Relaxed surfaces of Zn2IrCo3S8 (P-43m)

Miller indices refer to the conventional cell with roughly a = 9.6 Å. A slab's termination, or an adsorbate's site, needn't be the most stable one. Unless it was free, the lattice is the bulk crystal's, which may come from another functional.

A (100) slab (24 Co, 8 Ir, 64 S and 16 Zn atoms), relaxed in r2SCAN with the first 58 atoms held:
112
Lattice="9.693 0 0 0 9.693 0 0 0 33.706" pbc="T T F"
Zn 4.847 0 12.007
Zn 0 4.847 12.007
S 8.626 1.067 13.063
S 5.95 3.743 13.11
S 3.743 5.95 13.11
S 1.067 8.626 13.063
Co 1.184 1.184 13.23
Co 8.509 8.509 13.23
Ir 3.595 3.595 13.258
Ir 6.098 6.098 13.258
S 3.452 1.262 13.401
S 1.262 3.452 13.401
S 8.431 6.241 13.401
S 6.241 8.431 13.401
Zn 7.295 2.398 14.455
Zn 2.398 7.295 14.455
S 1.343 1.343 15.51
S 8.35 8.35 15.51
S 3.452 3.452 15.591
S 6.241 6.241 15.591
Co 3.623 1.184 15.669
Co 1.184 3.623 15.669
Co 8.509 6.07 15.669
Co 6.07 8.509 15.669
S 5.903 1.067 15.786
S 8.626 3.79 15.786
S 1.067 5.903 15.786
S 3.79 8.626 15.786
Zn 0 0 16.853
Zn 4.847 4.847 16.853
S 3.79 1.067 17.92
S 1.067 3.79 17.92
S 8.626 5.903 17.92
S 5.903 8.626 17.92
Co 6.07 1.184 18.037
Co 8.509 3.623 18.037
Co 1.184 6.07 18.037
Co 3.623 8.509 18.037
S 6.241 3.452 18.115
S 3.452 6.241 18.115
S 8.35 1.343 18.196
S 1.343 8.35 18.196
Zn 2.398 2.398 19.251
Zn 7.295 7.295 19.251
S 6.241 1.262 20.305
S 8.431 3.452 20.305
S 1.262 6.241 20.305
S 3.452 8.431 20.305
Ir 6.098 3.595 20.448
Ir 3.595 6.098 20.448
Co 8.509 1.184 20.476
Co 1.184 8.509 20.476
S 1.067 1.067 20.643
S 3.743 3.743 20.596
S 5.95 5.95 20.596
S 8.626 8.626 20.643
Zn 4.847 0 21.7
Zn 0 4.847 21.7
Zn 4.847 4.847 8.108
S 3.83 1.033 8.304
S 6.348 3.345 8.288
S 1.033 3.83 8.304
S 8.66 5.863 8.304
S 3.345 6.348 8.288
S 5.863 8.66 8.304
Co 6.068 1.131 8.547
S 8.37 1.323 8.52
Co 8.562 3.625 8.547
Co 1.131 6.068 8.547
S 1.323 8.37 8.52
Co 3.625 8.562 8.547
Zn 2.37 2.37 9.496
Zn 7.323 7.323 9.496
S 6.281 1.262 10.67
S 8.431 3.412 10.67
S 1.262 6.281 10.67
S 3.412 8.431 10.67
Co 8.51 1.183 10.816
Ir 6.127 3.566 10.766
Ir 3.566 6.127 10.766
Co 1.183 8.51 10.816
S 3.739 3.739 10.885
S 5.954 5.954 10.885
S 1.067 1.067 10.959
S 8.626 8.626 10.959
S 8.602 1.091 22.785
S 5.946 3.748 22.807
S 3.748 5.946 22.807
S 1.091 8.602 22.785
Co 1.209 1.209 22.9
Ir 3.582 3.582 22.94
Ir 6.111 6.111 22.94
Co 8.484 8.484 22.9
S 3.439 1.286 23.054
S 1.286 3.439 23.054
S 8.407 6.254 23.054
S 6.254 8.407 23.054
Zn 7.239 2.454 24.251
Zn 2.454 7.239 24.251
Zn 0 0 24.982
Co 3.672 1.188 25.177
Co 1.188 3.672 25.177
Co 8.505 6.021 25.177
Co 6.021 8.505 25.177
S 3.495 3.495 25.336
S 6.198 6.198 25.336
S 5.868 1.023 25.404
S 1.489 1.489 25.42
S 8.67 3.825 25.404
S 1.023 5.868 25.404
S 8.204 8.204 25.42
S 3.825 8.67 25.404

A (100) slab (24 Co, 8 Ir, 64 S and 16 Zn atoms), relaxed in r2SCAN:
112
Lattice="9.693 0 0 0 9.693 0 0 0 33.706" pbc="T T F"
Zn 4.847 0 8.032
S 5.919 3.738 8.203
S 3.774 5.955 8.203
S 8.654 1.022 8.346
S 1.039 8.671 8.346
S 3.311 1.38 8.533
Ir 3.573 3.663 8.466
Ir 6.12 6.03 8.466
S 6.382 8.313 8.533
Co 1.117 1.194 8.613
S 1.204 3.465 8.557
S 8.489 6.228 8.557
Co 8.576 8.499 8.613
Zn 7.302 2.447 9.546
Zn 2.391 7.246 9.546
S 1.344 1.388 10.747
S 3.429 3.462 10.699
S 6.264 6.231 10.699
S 8.349 8.305 10.747
Co 3.602 1.211 10.839
Co 6.091 8.482 10.839
S 5.902 1.068 10.918
Co 1.193 3.621 10.852
S 8.629 3.794 10.948
S 1.064 5.899 10.948
Co 8.5 6.072 10.852
S 3.791 8.625 10.918
Zn 0 0 12.039
Zn 4.847 4.847 11.97
S 3.79 1.071 13.07
S 1.068 3.797 13.097
S 8.625 5.896 13.097
S 5.903 8.622 13.07
Co 6.065 1.184 13.183
Co 8.504 3.623 13.193
Co 1.189 6.07 13.193
Co 3.628 8.509 13.183
S 6.233 3.457 13.26
S 3.46 6.236 13.26
S 8.343 1.347 13.353
S 1.35 8.346 13.353
Zn 2.393 2.402 14.416
Zn 7.3 7.291 14.416
S 6.237 1.263 15.452
S 8.428 3.452 15.465
S 1.265 6.241 15.465
S 3.456 8.43 15.452
Co 8.505 1.185 15.629
Ir 6.094 3.596 15.597
Ir 3.599 6.097 15.597
Co 1.188 8.508 15.629
S 1.065 1.067 15.795
S 3.743 3.744 15.753
S 5.95 5.949 15.753
S 8.628 8.626 15.795
Zn 4.847 0 16.851
Zn 0 4.847 16.855
S 8.626 1.065 17.911
S 1.067 8.628 17.911
S 5.949 3.743 17.953
S 3.744 5.95 17.953
Co 1.185 1.188 18.077
Ir 3.596 3.599 18.109
Ir 6.097 6.094 18.109
Co 8.508 8.505 18.077
S 3.452 1.265 18.241
S 6.241 8.428 18.241
S 1.263 3.456 18.254
S 8.43 6.237 18.254
Zn 7.291 2.393 19.29
Zn 2.402 7.3 19.29
S 1.347 1.35 20.353
S 3.457 3.46 20.446
S 6.236 6.233 20.446
S 8.346 8.343 20.353
Co 3.623 1.189 20.513
Co 1.184 3.628 20.523
Co 8.509 6.065 20.523
Co 6.07 8.504 20.513
S 5.896 1.068 20.609
S 8.622 3.79 20.636
S 1.071 5.903 20.636
S 3.797 8.625 20.609
Zn 0 0 21.667
Zn 4.847 4.847 21.736
S 3.794 1.064 22.758
S 1.068 3.791 22.788
S 8.625 5.902 22.788
S 5.899 8.629 22.758
Co 6.072 1.193 22.854
Co 8.482 3.602 22.867
Co 1.211 6.091 22.867
Co 3.621 8.5 22.854
S 8.305 1.344 22.959
S 6.231 3.429 23.007
S 3.462 6.264 23.007
S 1.388 8.349 22.959
Zn 2.447 2.391 24.16
Zn 7.246 7.302 24.16
Co 8.499 1.117 25.093
S 6.228 1.204 25.149
S 3.465 8.489 25.149
Co 1.194 8.576 25.093
S 8.313 3.311 25.173
Ir 6.03 3.573 25.24
Ir 3.663 6.12 25.24
S 1.38 6.382 25.173
S 1.022 1.039 25.36
S 8.671 8.654 25.36
S 3.738 3.774 25.503
S 5.955 5.919 25.503
Zn 0 4.847 25.674

A (100) slab (24 Co, 8 Ir, 64 S and 16 Zn atoms), relaxed in r2SCAN with the first 56 atoms held:
112
Lattice="9.693 0 0 0 9.693 0 0 0 32.6387" pbc="T T F"
S 8.626 1.067 11.996
S 5.95 3.743 12.043
S 3.743 5.95 12.043
S 1.067 8.626 11.996
Co 1.184 1.184 12.163
Ir 3.595 3.595 12.191
Ir 6.098 6.098 12.191
Co 8.509 8.509 12.163
S 3.452 1.262 12.334
S 1.262 3.452 12.334
S 8.431 6.241 12.334
S 6.241 8.431 12.334
Zn 7.295 2.398 13.388
Zn 2.398 7.295 13.388
S 1.343 1.343 14.443
S 8.35 8.35 14.443
S 3.452 3.452 14.523
S 6.241 6.241 14.523
Co 3.623 1.184 14.601
Co 1.184 3.623 14.601
Co 8.509 6.07 14.601
Co 6.07 8.509 14.601
S 5.903 1.067 14.718
S 8.626 3.79 14.718
S 1.067 5.903 14.718
S 3.79 8.626 14.718
Zn 0 0 15.786
Zn 4.847 4.847 15.786
S 3.79 1.067 16.853
S 1.067 3.79 16.853
S 8.626 5.903 16.853
S 5.903 8.626 16.853
Co 6.07 1.184 16.97
S 6.241 3.452 17.048
Co 8.509 3.623 16.97
Co 1.184 6.07 16.97
S 3.452 6.241 17.048
Co 3.623 8.509 16.97
S 8.35 1.343 17.129
S 1.343 8.35 17.129
Zn 2.398 2.398 18.183
Zn 7.295 7.295 18.183
S 6.241 1.262 19.238
S 8.431 3.452 19.238
S 1.262 6.241 19.238
S 3.452 8.431 19.238
Co 8.509 1.184 19.409
Ir 6.098 3.595 19.381
Ir 3.595 6.098 19.381
Co 1.184 8.509 19.409
S 3.743 3.743 19.529
S 5.95 5.95 19.529
S 1.067 1.067 19.575
S 8.626 8.626 19.575
Zn 4.847 0 20.632
Zn 0 4.847 20.632
S 3.841 1.025 7.24
S 1.025 3.841 7.24
S 8.668 5.852 7.24
S 5.852 8.668 7.24
S 6.278 3.415 7.296
S 3.415 6.278 7.296
Co 6.081 1.158 7.507
S 8.336 1.357 7.46
Co 8.535 3.612 7.507
Co 1.158 6.081 7.507
S 1.357 8.336 7.46
Co 3.612 8.535 7.507
Zn 2.405 2.405 8.394
Zn 7.288 7.288 8.394
S 6.271 1.265 9.609
S 8.428 3.422 9.609
S 1.265 6.271 9.609
S 3.422 8.428 9.609
Co 8.507 1.186 9.739
Ir 6.123 3.57 9.686
Ir 3.57 6.123 9.686
Co 1.186 8.507 9.739
S 3.746 3.746 9.824
S 5.947 5.947 9.824
S 1.075 1.075 9.882
S 8.618 8.618 9.882
Zn 4.847 0 10.953
Zn 0 4.847 10.953
S 8.623 1.07 21.697
S 1.07 8.623 21.697
Co 1.186 1.186 21.82
S 5.971 3.722 21.759
S 3.722 5.971 21.759
Co 8.507 8.507 21.82
Ir 3.567 3.567 21.87
Ir 6.126 6.126 21.87
S 3.439 1.265 21.954
S 1.265 3.439 21.954
S 8.428 6.254 21.954
S 6.254 8.428 21.954
Zn 7.315 2.378 23.175
Zn 2.378 7.315 23.175
Co 3.683 1.144 24.117
S 1.431 1.431 24.147
Co 1.144 3.683 24.117
Zn 4.847 4.847 24.065
Co 8.549 6.01 24.117
S 8.262 8.262 24.147
Co 6.01 8.549 24.117
S 5.875 1.028 24.413
S 8.665 3.818 24.413
S 1.028 5.875 24.413
S 3.818 8.665 24.413
S 3.367 3.367 24.462
S 6.326 6.326 24.462
Zn 0 0 24.742

A (110) slab (24 Co, 8 Ir, 64 S and 16 Zn atoms), relaxed in r2SCAN with the first 56 atoms held:
112
Lattice="9.693 0 0 0 13.708 0 0 0 26.6664" pbc="T T F"
Zn 0 0 10.68
S 5.95 1.561 10.68
Ir 3.595 1.77 10.68
S 1.262 1.972 10.68
Zn 7.295 3.463 10.68
S 1.343 4.955 10.68
Co 3.623 5.179 10.68
S 5.903 5.344 10.68
Zn 0 6.854 10.68
S 5.903 8.364 10.68
Co 3.623 8.529 10.68
S 1.343 8.753 10.68
Zn 7.295 10.245 10.68
S 1.262 11.736 10.68
Ir 3.595 11.938 10.68
S 5.95 12.147 10.68
S 3.743 0 12.241
S 3.452 3.52 12.229
S 3.79 6.854 12.19
S 3.452 10.188 12.229
Co 1.184 3.455 12.405
Co 6.07 6.854 12.355
Co 1.184 10.253 12.405
Ir 6.098 0 12.45
S 8.626 3.42 12.605
S 8.35 6.854 12.58
S 8.626 10.288 12.605
S 8.431 0 12.652
S 6.241 5.306 14.014
S 6.241 8.402 14.014
Zn 2.398 0 14.144
Co 8.509 1.725 14.135
S 1.067 1.925 14.1
Zn 4.847 3.427 14.107
S 1.067 4.929 14.115
Co 8.509 5.129 14.08
Zn 2.398 6.854 14.071
Co 8.509 8.579 14.08
S 1.067 8.779 14.115
Zn 4.847 10.281 14.107
S 1.067 11.783 14.1
Co 8.509 11.983 14.135
S 6.241 1.548 14.201
S 6.241 12.16 14.201
S 8.35 0 15.635
S 8.626 3.434 15.609
S 8.431 6.854 15.562
S 8.626 10.274 15.609
Co 1.184 3.399 15.81
Ir 6.098 6.854 15.765
Co 1.184 10.309 15.81
Co 6.07 0 15.86
S 3.79 0 16.025
S 3.452 3.334 15.986
S 3.743 6.854 15.974
S 3.452 10.374 15.986
S 6.351 1.606 7.124
S 6.351 12.102 7.124
S 0.989 1.931 7.244
S 0.989 11.777 7.244
S 0.932 4.985 7.25
S 6.31 5.338 7.272
S 6.31 8.37 7.272
S 0.932 8.723 7.25
Co 8.521 1.766 7.513
Co 8.521 11.942 7.513
Co 8.468 5.164 7.574
Co 8.468 8.544 7.574
Zn 1.94 0 7.781
Zn 5.283 3.44 7.79
Zn 1.963 6.854 7.846
Zn 5.283 10.268 7.79
S 8.426 0 8.7
S 8.651 3.446 8.789
S 8.284 6.854 8.823
S 8.651 10.262 8.789
Ir 6.147 0 8.87
Co 1.149 3.466 8.939
Co 1.149 10.242 8.939
Co 6.083 6.854 8.962
S 3.767 0 9.119
S 3.452 3.527 9.129
S 3.452 10.181 9.129
S 3.787 6.854 9.178
S 1.29 4.934 17.439
S 1.29 8.774 17.439
S 5.893 1.555 17.511
Co 3.625 1.669 17.517
S 1.356 1.876 17.515
S 1.356 11.832 17.515
Co 3.625 12.039 17.517
S 5.893 12.153 17.511
Ir 3.589 5.086 17.558
S 5.923 5.303 17.552
Zn 9.573 6.854 17.59
S 5.923 8.405 17.552
Ir 3.589 8.622 17.558
Zn 9.51 0 17.721
Zn 7.461 3.389 17.695
Zn 7.461 10.319 17.695
Co 6.064 0 18.961
Co 1.165 3.473 18.958
Co 1.165 10.235 18.958
S 3.833 0 19.055
S 3.384 3.28 19.119
S 3.384 10.428 19.119
S 3.74 6.854 19.209
Ir 6.13 6.854 19.177
S 8.106 0 19.472
S 8.816 3.791 19.466
S 8.359 6.854 19.495
S 8.816 9.917 19.466

A (111) slab (24 Co, 8 Ir, 64 S and 16 Zn atoms), relaxed in r2SCAN with the first 44 atoms held:
112
Lattice="13.708 0 0 6.854 11.8715 0 0 0 25.4187" pbc="T T F"
S 6.854 0.108 11.048
S 3.52 5.882 11.048
S 10.188 5.882 11.048
S 0 0 11.061
S 3.434 0.24 11.199
S 10.274 0.24 11.199
S 4.929 2.846 11.211
S 8.779 2.846 11.211
S 1.925 2.854 11.199
S 11.783 2.854 11.199
S 13.708 6.112 11.226
S 6.854 6.18 11.211
S 5.344 8.777 11.199
S 8.364 8.777 11.199
S 12.147 8.815 11.226
S 15.269 8.815 11.226
Zn 6.854 3.957 11.943
Zn 13.708 3.915 12.003
Zn 10.245 9.914 12.003
Zn 17.171 9.914 12.003
Co 3.399 1.963 12.662
Co 10.309 1.963 12.662
Co 6.854 7.946 12.662
Ir 13.708 7.914 12.756
Zn 0 0 13.387
Zn 6.854 0 13.387
Zn 3.427 5.936 13.387
Zn 10.281 5.936 13.387
S 4.882 1.031 14.116
S 8.826 1.031 14.116
S 3.334 3.713 14.116
S 10.374 3.713 14.116
S 5.306 7.128 14.116
S 8.402 7.128 14.116
S 1.899 1.097 14.162
S 11.809 1.097 14.162
S 6.854 9.678 14.162
S 6.854 3.957 14.274
S 13.708 3.966 14.342
S 12.16 7.02 14.268
S 15.256 7.02 14.268
S 13.708 9.702 14.268
S 10.288 9.889 14.342
S 17.128 9.889 14.342
Ir 0 0 7.286
Zn 13.708 4.049 8.49
S 11.724 4.947 8.498
S 15.692 4.947 8.498
S 10.147 7.68 8.498
S 17.269 7.68 8.498
Zn 10.361 9.847 8.49
Zn 17.055 9.847 8.49
S 12.13 11.116 8.498
S 15.286 11.116 8.498
S 6.854 1.761 8.619
S 4.952 5.055 8.619
S 8.756 5.055 8.619
S 13.708 1.747 8.666
S 3.419 1.974 8.74
S 10.289 1.974 8.74
Zn 6.854 3.957 8.657
S 6.854 7.924 8.74
S 13.708 7.914 8.651
S 8.367 10.998 8.666
S 19.049 10.998 8.666
Ir 11.921 6.882 9.811
Ir 15.495 6.882 9.811
Ir 13.708 9.978 9.811
Co 1.732 1 9.932
Co 5.123 1.033 9.902
Co 8.585 1.033 9.902
Co 11.976 1 9.932
Co 3.456 3.92 9.902
Co 10.252 3.92 9.902
Co 5.187 6.919 9.902
Co 8.521 6.919 9.902
Co 6.854 9.872 9.932
Co 3.388 0.001 15.461
Co 10.32 0.001 15.461
Co 1.695 2.934 15.461
Ir 5.078 2.932 15.49
Ir 8.63 2.932 15.49
Co 12.013 2.934 15.461
Co 13.708 5.945 15.509
Ir 6.854 6.008 15.49
Co 5.161 8.937 15.461
Co 8.547 8.937 15.461
Co 12.002 8.899 15.509
Co 15.414 8.899 15.509
S 3.319 1.916 16.668
S 10.389 1.916 16.668
S 13.708 7.914 16.681
S 6.854 8.04 16.668
S 6.854 2.157 16.847
S 13.708 2.182 16.775
S 12.197 4.817 16.778
S 15.219 4.817 16.778
S 5.295 4.857 16.847
S 8.413 4.857 16.847
S 10.27 8.155 16.778
S 17.146 8.155 16.778
S 8.744 10.78 16.775
S 11.781 10.771 16.778
S 15.635 10.771 16.778
S 18.672 10.78 16.775
Zn 0 0 17.144
Zn 6.854 0.003 17.053
Zn 3.43 5.934 17.053
Zn 10.278 5.934 17.053
Co 13.708 3.934 17.963
Co 10.261 9.904 17.963
Co 17.155 9.904 17.963

A (210) slab (36 Co, 12 Ir, 96 S and 24 Zn atoms), relaxed in r2SCAN with the first 58 atoms held:
168
Lattice="9.693 0 0 0 21.6743 0 0 0 27.3246" pbc="T T F"
Zn 4.847 0 11.495
Zn 0 10.837 11.495
S 3.452 7.008 11.85
S 8.35 17.94 11.86
S 1.067 1.423 11.977
Co 8.509 1.624 12.007
S 6.241 1.812 12
Co 1.184 7.014 12.038
S 5.95 12.318 11.988
Ir 3.595 12.516 12.055
S 1.262 12.708 12.118
Co 6.07 17.869 12.073
S 8.626 6.984 12.24
S 3.79 17.817 12.23
Zn 2.398 3.263 12.544
Zn 7.295 14.123 12.59
S 8.626 21.206 12.922
S 6.241 4.75 12.98
S 3.743 10.344 12.975
Co 8.509 4.896 13.098
S 1.343 15.538 13.062
Co 3.623 15.751 13.133
Co 1.184 21.11 13.101
S 1.067 5.075 13.194
Ir 6.098 10.277 13.174
S 5.903 15.907 13.185
S 3.452 20.992 13.248
S 8.431 10.214 13.366
Zn 4.847 6.502 13.662
Zn 0 17.339 13.662
S 8.431 2.791 13.959
S 1.067 7.93 14.13
S 3.452 13.687 14.077
S 5.903 18.771 14.14
Ir 6.098 2.727 14.151
Co 8.509 8.109 14.227
Co 1.184 13.569 14.223
Co 3.623 18.928 14.192
S 3.743 2.661 14.349
S 6.241 8.255 14.345
S 1.343 19.141 14.263
S 8.626 13.472 14.402
Zn 7.295 20.556 14.735
Zn 2.398 9.742 14.78
S 8.626 6.02 15.085
S 3.79 16.862 15.094
S 1.262 0.297 15.206
Ir 3.595 0.488 15.27
S 5.95 0.687 15.336
Co 1.184 5.99 15.286
S 6.241 11.193 15.324
Co 8.509 11.381 15.318
S 1.067 11.582 15.348
Co 6.07 16.81 15.251
S 3.452 5.997 15.474
S 8.35 16.739 15.464
Zn 0 2.167 15.83
Zn 4.847 13.005 15.83
S 8.116 4.769 7.502
S 5.973 20.958 7.521
S 0.928 9.942 7.57
S 3.361 15.838 7.589
S 1.397 21.562 7.628
S 6.633 10.264 7.769
S 3.83 4.781 7.892
S 8.771 15.702 7.921
Ir 3.674 21.233 7.854
Co 6.075 4.752 7.978
Co 1.322 15.667 8.035
Zn 0.295 19.799 8.076
Co 8.583 9.839 8.364
S 8.681 7.741 8.484
S 3.749 19.05 8.46
Zn 6.992 0.941 8.605
Zn 2.011 11.635 8.57
S 6.375 13.488 8.639
S 1.435 2.643 8.833
Ir 6.022 18.964 8.828
S 5.827 2.867 8.909
S 3.399 7.968 8.864
Co 1.119 8.134 8.911
S 1.064 13.737 8.921
Co 8.545 13.703 8.936
Co 3.609 2.804 8.958
S 8.345 18.794 9.052
Zn 9.588 4.337 9.185
Zn 4.813 15.118 9.191
S 3.446 0.736 9.721
Ir 6.172 11.406 9.719
S 8.499 11.59 9.69
S 5.839 5.779 9.84
Co 1.229 0.64 9.861
Co 3.59 5.933 9.876
S 1.329 6.131 9.914
S 1.067 16.642 9.909
Co 8.53 16.768 9.947
S 3.782 11.326 9.986
S 6.212 16.913 9.975
S 8.64 0.475 10.067
Zn 7.334 7.542 10.346
Zn 2.509 18.47 10.387
S 3.797 3.896 10.821
S 8.658 14.746 10.818
Co 6.048 3.816 10.947
S 1.282 8.952 10.911
Ir 3.587 9.15 10.92
S 6.228 19.823 10.928
S 5.972 9.358 10.979
Co 1.193 14.671 11.003
Co 8.481 20.036 10.978
S 1.08 20.247 10.969
S 8.338 3.741 11.124
S 3.464 14.667 11.142
S 8.347 9.275 16.202
S 3.455 20.004 16.185
S 1.079 14.444 16.314
Co 1.172 19.988 16.325
S 5.978 3.653 16.356
Ir 3.579 3.849 16.4
S 1.267 4.049 16.413
Co 6.056 9.21 16.377
Co 8.481 14.65 16.35
S 6.243 14.847 16.368
S 3.795 9.129 16.528
S 8.639 19.887 16.502
Zn 2.46 16.247 16.929
Zn 7.357 5.493 16.961
S 3.768 1.665 17.338
S 8.659 12.558 17.276
S 1.313 6.894 17.423
Co 3.631 7.119 17.449
S 6.223 17.725 17.352
Co 8.488 17.838 17.4
S 1.013 18.023 17.424
S 5.861 7.261 17.498
Co 1.263 12.437 17.47
S 8.483 1.347 17.623
Ir 6.178 1.567 17.573
S 3.494 12.297 17.565
Zn 4.807 19.531 18.114
Zn 9.631 8.766 18.16
S 8.346 15.763 18.344
Co 1.056 4.865 18.429
Co 3.623 10.236 18.37
S 5.838 10.19 18.402
S 1.046 20.915 18.401
Co 8.529 20.925 18.381
S 3.41 5.083 18.464
Ir 5.976 15.674 18.475
S 1.45 10.468 18.594
Zn 1.971 1.325 18.719
Zn 6.96 12.17 18.714
S 6.36 21.159 18.663
Co 8.583 3.081 18.912
S 8.648 5.199 18.862
S 3.741 16.229 18.918
Ir 3.663 14.011 19.095
Zn 5.152 4.058 19.297
Co 6.104 8.309 19.342
Co 1.285 18.996 19.307
S 3.854 8.251 19.437
S 1.571 13.501 19.401
S 8.747 18.937 19.419
S 0.901 3.017 19.731
S 6.628 2.554 19.756
S 8.135 8.277 19.824
S 3.342 18.917 19.762
S 5.859 13.768 19.852
